Relaxed crystal structures

Mg6AuIn3 (P21/m), relaxed in r2SCAN:
{"group": "P2_1/m", "cell": {"a": 9.638, "b": 4.46, "c": 10.035, "beta": 93.2}, "sites": [["Mg", "2e", 0.0483, 0.25, 0.4024], ["Mg", "2e", 0.295, 0.25, 0.0105], ["Mg", "2e", 0.3477, 0.25, 0.3069], ["Mg", "2e", 0.4482, 0.25, 0.6094], ["Mg", "2e", 0.6146, 0.25, 0.165], ["Mg", "2e", 0.847, 0.25, 0.8017], ["Au", "2e", 0.5703, 0.25, 0.8662], ["In", "2e", 0.157, 0.25, 0.7135], ["In", "2e", 0.7441, 0.25, 0.4949], ["In", "2e", 0.9491, 0.25, 0.0977]]}

Mg6Cu2In (Immm), relaxed in r2SCAN:
{"group": "Immm", "cell": {"a": 8.296, "b": 8.805, "c": 9.72}, "sites": [["Mg", "8l", 0, 0.1936, 0.1697], ["Mg", "8m", 0.2953, 0, 0.2484], ["Mg", "8n", 0.312, 0.2891, 0], ["Cu", "4e", 0.1619, 0, 0], ["Cu", "4i", 0, 0, 0.3761], ["In", "2b", 0, 0.5, 0.5], ["In", "2d", 0.5, 0, 0.5]]}

Mg6Cu2In (P-62m), relaxed in r2SCAN:
{"group": "P-62m", "cell": {"a": 7.932, "c": 3.173}, "sites": [["Mg", "3f", 0.31, 0, 0], ["Mg", "3g", 0.6209, 0, 0.5], ["Cu", "2c", "1/3", "2/3", 0], ["In", "1b", 0, 0, 0.5]]}

Mg6Cu2In (Immm), relaxed in LDA:
{"group": "Immm", "cell": {"a": 8.143, "b": 8.661, "c": 9.572}, "sites": [["Mg", "8l", 0, 0.1933, 0.1691], ["Mg", "8m", 0.295, 0, 0.2489], ["Mg", "8n", 0.3125, 0.2892, 0], ["Cu", "4e", 0.1625, 0, 0], ["Cu", "4i", 0, 0, 0.3756], ["In", "2b", 0, 0.5, 0.5], ["In", "2d", 0.5, 0, 0.5]]}

Sc2Mg5In (Amm2), relaxed in r2SCAN:
{"group": "Amm2", "cell": {"a": 5.04, "b": 6.276, "c": 11.298}, "sites": [["Sc", "2a", 0, 0, 0], ["Sc", "2b", 0.5, 0, 0.3488], ["Mg", "2a", 0, 0, 0.5087], ["Mg", "4d", 0, 0.2455, 0.253], ["Mg", "4e", 0.5, 0.2497, 0.5967], ["In", "2b", 0.5, 0, 0.847]]}

Mg6AgIn3 (P21/m), relaxed in r2SCAN:
{"group": "P2_1/m", "cell": {"a": 9.77, "b": 4.432, "c": 10.003, "beta": 91.98}, "sites": [["Mg", "2e", 0.0519, 0.25, 0.3918], ["Mg", "2e", 0.1477, 0.25, 0.6983], ["Mg", "2e", 0.2237, 0.25, 0.9941], ["Mg", "2e", 0.4494, 0.25, 0.5986], ["Mg", "2e", 0.6574, 0.25, 0.1977], ["Mg", "2e", 0.8673, 0.25, 0.8193], ["Ag", "2e", 0.944, 0.25, 0.1141], ["In", "2e", 0.3494, 0.25, 0.2951], ["In", "2e", 0.5472, 0.25, 0.9002], ["In", "2e", 0.7565, 0.25, 0.499]]}

Mg13In3 (Amm2), relaxed in r2SCAN:
{"group": "Amm2", "cell": {"a": 6.431, "b": 10.289, "c": 10.972}, "sites": [["Mg", "2a", 0, 0, 0.0001], ["Mg", "2a", 0, 0, 0.4984], ["Mg", "2b", 0.5, 0, 0], ["Mg", "4c", 0.2469, 0, 0.2475], ["Mg", "4d", 0, 0.2508, 0.3294], ["Mg", "4e", 0.5, 0.251, 0.3302], ["Mg", "8f", 0.2511, 0.2507, 0.0805], ["In", "2b", 0.5, 0, 0.4892], ["In", "4c", 0.2492, 0, 0.7511]]}

Mg13In3 (P-6m2), relaxed in r2SCAN:
{"group": "P-6m2", "cell": {"a": 6.314, "c": 10.353}, "sites": [["Mg", "1a", 0, 0, 0], ["Mg", "3j", 0.5011, 0.4989, 0], ["Mg", "3k", 0.5, 0.5, 0.5], ["Mg", "6n", 0.8336, 0.1664, 0.2503], ["In", "1b", 0, 0, 0.5], ["In", "2h", "1/3", "2/3", 0.2498]]}
